Relaxed surfaces of AsP3In4 (P-43m)

Miller indices refer to the conventional cell with roughly a = 6.0 Å. A slab's termination, or an adsorbate's site, needn't be the most stable one. Unless it was free, the lattice is the bulk crystal's, which may come from another functional.

A (110) slab (3 As, 12 In and 9 P atoms), relaxed in r2SCAN with the first 8 atoms held:
24
Lattice="5.9558 0 0 0 8.4227 0 0 0 24.9001" pbc="T T F"
In 1.511 0 11.445
P 2.978 2.106 11.413
In 1.511 4.211 11.381
P 2.978 6.317 11.413
P 0 0 13.519
In 4.444 2.074 13.519
As 0 4.211 13.519
In 4.444 6.349 13.519
P 3.144 2.138 7.01
P 3.144 6.285 7.01
In 1.955 0 7.608
In 1.857 4.211 7.636
In 4.411 2.145 9.248
In 4.411 6.278 9.248
As 5.931 0 9.297
P 5.926 4.211 9.318
P 2.942 2.093 15.607
P 2.942 6.329 15.607
In 1.446 0 15.687
In 1.49 4.211 15.727
In 4.847 2.121 17.268
In 4.847 6.301 17.268
P 0.132 4.211 17.91
As 0.184 0 18.033

A (100) slab (6 As, 24 In and 18 P atoms), relaxed in r2SCAN:
48
Lattice="5.9558 0 0 0 11.9115 0 0 0 32.2073" pbc="T T F"
As 5.202 11.307 7.072
P 3.504 9.659 7.202
In 1.41 10.524 8.588
In 2.324 3.569 8.732
In 4.517 1.227 8.856
In 4.162 7.984 8.954
P 0.031 2.999 10.02
P 2.965 5.955 9.951
P 0.137 8.964 10.234
P 2.806 0.015 10.287
In 4.491 4.519 11.501
In 1.573 7.383 11.615
In 4.429 10.418 11.627
In 1.428 1.609 11.697
P 3 3.075 13.091
As 0.017 5.939 13.123
P 2.994 8.909 13.13
As 5.907 0.033 13.16
In 4.399 1.569 14.634
In 4.475 7.472 14.639
In 1.508 10.407 14.609
In 1.533 4.465 14.666
P 2.951 0.028 16.085
P 5.946 2.996 16.105
P 3.005 5.983 16.123
P 0.01 8.952 16.103
In 4.423 10.421 17.542
In 1.481 1.516 17.568
In 4.448 4.451 17.598
In 1.556 7.524 17.574
As 0.049 5.989 19.047
P 2.961 2.953 19.077
P 2.956 9.031 19.117
As 5.939 11.894 19.084
In 4.528 7.565 20.511
In 4.383 1.428 20.593
In 1.527 4.463 20.581
In 1.465 10.475 20.706
P 3.15 5.97 21.921
P 5.819 3.009 21.973
P 5.925 8.955 22.187
P 2.99 -0.001 22.256
In 1.794 2.028 23.253
In 1.438 7.183 23.351
In 3.632 9.525 23.476
In 4.546 4.568 23.62
P 2.452 3.703 25.005
As 0.753 5.352 25.135

A (331) slab (8 As, 32 In and 24 P atoms), relaxed in r2SCAN with the first 24 atoms held:
64
Lattice="8.4227 0 0 4.2114 18.3569 0 0 0 25.6175" pbc="T T F"
In 8.423 11.623 11.248
In 2.137 2.394 11.269
In 6.285 2.394 11.269
In 4.211 11.608 11.31
P 4.211 3.865 11.616
As 8.423 3.865 11.616
P 6.317 13.043 11.616
P 10.528 13.043 11.616
In 2.137 8.19 12.635
In 6.285 8.19 12.635
In 8.423 17.42 12.615
In 4.211 17.405 12.677
P 2.106 0.483 12.982
P 6.317 0.483 12.982
P 4.211 9.662 12.982
As 8.423 9.662 12.982
In 8.423 4.845 14.043
In 4.211 4.86 13.981
In 6.285 13.987 14.002
In 10.56 13.987 14.002
P 2.106 6.28 14.348
P 6.317 6.28 14.348
P 4.211 15.458 14.348
As 8.423 15.458 14.348
As 4.211 5.114 7.268
P 8.423 5 7.368
In 4.211 18.205 7.544
In 2.108 3.68 7.757
In 6.314 3.68 7.757
As 4.211 10.947 8.692
P 8.423 10.814 8.813
P 1.952 1.399 8.852
P 6.471 1.399 8.852
In 4.211 0.411 8.968
In 6.307 9.472 9.109
In 10.539 9.472 9.109
In 8.423 5.83 9.802
In 4.211 5.788 9.858
As 4.211 16.689 10.035
P 8.423 16.467 10.133
P 2.112 7.217 10.246
P 6.311 7.217 10.246
In 6.251 15.155 10.342
In 10.594 15.155 10.342
In 2.072 1.407 15.443
In 6.351 1.407 15.443
In 4.211 10.708 15.399
In 8.423 11.006 15.436
As 4.211 2.896 15.74
P 8.423 2.886 15.701
P 6.252 12.243 15.795
P 10.594 12.243 15.795
P 8.423 8.639 16.386
In 4.211 16.91 16.416
In 8.423 16.998 16.455
In 2.228 7.391 16.747
In 6.195 7.391 16.747
P 6.287 18.004 17.318
P 10.559 18.004 17.318
As 4.211 8.98 17.372
In 8.423 4.473 17.7
In 4.211 4.539 17.797
P 2.068 5.565 18.588
P 6.355 5.565 18.588

A (331) slab (8 As, 32 In and 24 P atoms), relaxed in r2SCAN with the first 24 atoms held:
64
Lattice="8.4227 0 0 4.2114 18.3569 0 0 0 25.6175" pbc="T T F"
In 8.423 11.623 11.248
In 2.137 2.394 11.269
In 6.285 2.394 11.269
In 4.211 11.608 11.31
P 4.211 3.865 11.616
As 8.423 3.865 11.616
P 6.317 13.043 11.616
P 10.528 13.043 11.616
In 2.137 8.19 12.635
In 6.285 8.19 12.635
In 8.423 17.42 12.615
In 4.211 17.405 12.677
P 2.106 0.483 12.982
P 6.317 0.483 12.982
P 4.211 9.662 12.982
As 8.423 9.662 12.982
In 8.423 4.845 14.043
In 4.211 4.86 13.981
In 6.285 13.987 14.002
In 10.56 13.987 14.002
P 2.106 6.28 14.348
P 6.317 6.28 14.348
P 4.211 15.458 14.348
As 8.423 15.458 14.348
As 4.211 5.112 7.265
P 8.423 4.999 7.365
In 4.211 18.204 7.547
In 2.108 3.679 7.755
In 6.314 3.679 7.755
As 4.211 10.942 8.696
P 8.423 10.823 8.803
P 1.952 1.4 8.853
P 6.471 1.4 8.853
In 4.211 0.41 8.968
In 6.314 9.475 9.109
In 10.531 9.475 9.109
In 8.423 5.829 9.8
In 4.211 5.789 9.854
As 4.211 16.688 10.036
P 8.423 16.467 10.133
P 2.112 7.217 10.245
P 6.311 7.217 10.245
In 6.251 15.154 10.341
In 10.595 15.154 10.341
In 2.073 1.406 15.442
In 6.35 1.406 15.442
In 4.211 10.728 15.392
In 8.423 10.968 15.426
As 4.211 2.894 15.739
P 8.423 2.882 15.698
P 6.263 12.233 15.788
P 10.582 12.233 15.788
In 4.211 16.911 16.416
P 8.423 8.643 16.481
In 8.423 16.998 16.455
In 2.209 7.368 16.763
In 6.214 7.368 16.763
As 4.211 8.95 17.327
P 6.287 18.003 17.318
P 10.558 18.003 17.318
In 8.423 4.454 17.708
In 4.211 4.524 17.803
P 2.068 5.542 18.602
P 6.354 5.542 18.602

A (210) slab (4 As, 16 In and 12 P atoms), relaxed in r2SCAN with the first 13 atoms held:
32
Lattice="5.9558 0 0 0 13.3175 0 0 0 25.6498" pbc="T T F"
In 1.511 7.315 10.529
As 0 2.663 11.165
P 2.978 9.322 11.165
In 4.444 4.691 11.841
In 1.511 11.33 11.801
P 2.978 0 12.497
P 0 6.659 12.497
In 1.511 1.988 13.193
In 4.444 8.626 13.153
P 2.978 3.995 13.829
As 0 10.654 13.829
In 1.511 6.003 14.465
In 4.444 12.682 14.505
P 2.34 10.038 7.557
As 0.685 8.451 8.195
P 3.063 1.227 8.33
In 1.802 12.335 8.441
In 4.491 9.804 9.072
In 2.015 3.188 9.536
P 3.132 5.414 9.788
P 5.774 11.928 9.96
In 4.419 0.661 10.417
P 3.011 7.985 15.233
P 0.058 1.309 15.279
In 4.697 3.465 15.596
In 1.537 9.999 15.837
P 2.819 12.193 16.548
In 2.254 1.692 16.739
In 4.916 7.342 16.74
As 0.307 5.169 16.788
In 4.562 10.83 17.462
P 0.251 9.188 18.008

A (310) slab (12 As, 48 In and 36 P atoms), relaxed in r2SCAN:
96
Lattice="11.9115 0 0 0 18.8338 0 0 0 25.6686" pbc="T T F"
P 2.309 4.092 7.357
P 2.279 13.383 7.373
As 6.042 2.097 7.795
As 0.635 2.471 7.752
In 5.011 18.57 7.829
In 4.998 9.118 7.859
P 5.985 11.402 7.868
P 0.687 11.903 7.861
In 7.034 16.725 8.531
In 1.728 6.174 8.599
In 6.958 7.235 8.587
In 1.853 15.55 8.577
P 9.076 8.528 8.812
P 9.101 18.07 8.876
In 4.264 3.562 9.03
P 2.835 8.414 9.04
In 4.274 12.876 9.01
P 2.873 17.838 9.041
In 10.868 3.572 9.403
In 10.908 12.955 9.398
In 7.547 10.433 9.692
In 7.479 1.035 9.792
In 1.441 1.029 9.925
In 1.488 10.482 9.918
P 5.768 5.512 10.021
As 5.815 14.907 9.968
P 11.798 5.747 10.24
As 11.801 15.222 10.213
P 8.939 2.865 10.874
In 10.211 7.673 10.89
P 8.962 12.252 10.853
In 4.34 7.459 10.997
In 4.383 16.918 11.005
In 10.212 17.199 10.954
P 2.933 2.777 11.077
P 2.953 12.219 11.111
P 5.94 0.021 11.733
As 5.958 9.443 11.695
In 7.39 4.708 11.844
As 11.897 9.474 11.841
P 0.008 0.076 11.851
In 7.415 14.076 11.888
In 1.458 4.676 12.017
In 1.448 14.089 12.057
In 4.451 1.797 12.836
In 10.422 1.927 12.793
P 8.852 6.597 12.772
In 10.407 11.387 12.833
P 8.869 16.003 12.781
P 2.896 6.586 12.897
In 4.467 11.256 12.876
P 2.913 16.014 12.888
In 7.404 17.929 13.612
In 7.414 8.507 13.652
As 5.941 3.709 13.828
In 1.434 8.476 13.825
P 5.964 13.108 13.817
In 1.46 17.941 13.78
P 11.896 13.163 13.936
As 0.002 3.74 13.974
P 8.909 0.965 14.558
P 8.888 10.407 14.592
In 10.296 5.724 14.672
In 4.256 14.819 14.715
In 10.339 15.099 14.663
P 3.006 0.932 14.816
In 4.255 5.511 14.778
P 2.983 10.319 14.795
P 5.842 7.437 15.429
As 5.845 16.795 15.456
P 11.723 7.672 15.647
In 7.397 12.154 15.744
As 11.771 17.111 15.701
In 7.444 2.702 15.751
In 1.523 12.149 15.876
In 1.591 2.751 15.977
In 4.952 0.228 16.271
In 4.912 9.611 16.266
P 8.79 4.769 16.629
In 10.22 9.622 16.638
P 8.829 14.18 16.628
In 10.23 0.307 16.659
P 3.145 13.947 16.792
P 3.121 4.656 16.857
In 1.003 5.949 17.082
In 7.684 7.009 17.07
In 1.078 15.292 17.138
In 7.808 16.467 17.092
P 6.643 1.281 17.808
P 0.03 1.782 17.801
In 10.954 4.066 17.81
In 10.966 13.447 17.839
As 6.591 10.713 17.917
As 0.086 11.087 17.874
P 8.265 9.091 18.312
P 8.235 18.634 18.295

A (110) slab (6 As, 24 In and 18 P atoms), relaxed in r2SCAN:
48
Lattice="8.4227 0 0 0 11.9115 0 0 0 27.0375" pbc="T T F"
P 2.149 8.83 7.002
P 6.273 8.83 7.002
In 0 9.892 7.604
In 4.211 10.034 7.668
As 0 5.798 8.931
P 4.211 5.873 9.034
As 0 0.101 9.216
In 2.13 7.324 9.161
In 6.293 7.324 9.161
P 4.211 0.097 9.32
In 2.133 1.4 9.871
In 6.29 1.4 9.871
In 4.211 4.704 11.231
In 0 4.727 11.275
P 2.086 8.977 11.279
P 6.337 8.977 11.279
P 2.103 3.209 11.547
P 6.32 3.209 11.547
In 4.211 10.391 11.47
In 0 10.456 11.501
In 2.069 7.6 13.425
In 6.354 7.6 13.425
P 0 0.117 13.538
As 4.211 0.111 13.532
P 0 6.073 13.5
As 4.211 6.067 13.505
In 2.069 1.644 13.613
In 6.354 1.644 13.613
In 0 4.5 15.537
P 2.103 9.165 15.49
P 6.32 9.165 15.49
In 4.211 4.436 15.567
P 2.086 3.021 15.758
P 6.337 3.021 15.758
In 0 10.683 15.762
In 4.211 10.66 15.806
In 2.133 7.355 17.167
In 6.29 7.355 17.167
P 4.211 6.053 17.717
As 0 6.057 17.821
In 2.13 1.368 17.876
In 6.293 1.368 17.876
P 4.211 11.829 18.004
As 0 11.754 18.106
In 0 3.936 19.433
In 4.211 4.078 19.369
P 2.149 2.874 20.036
P 6.273 2.874 20.036
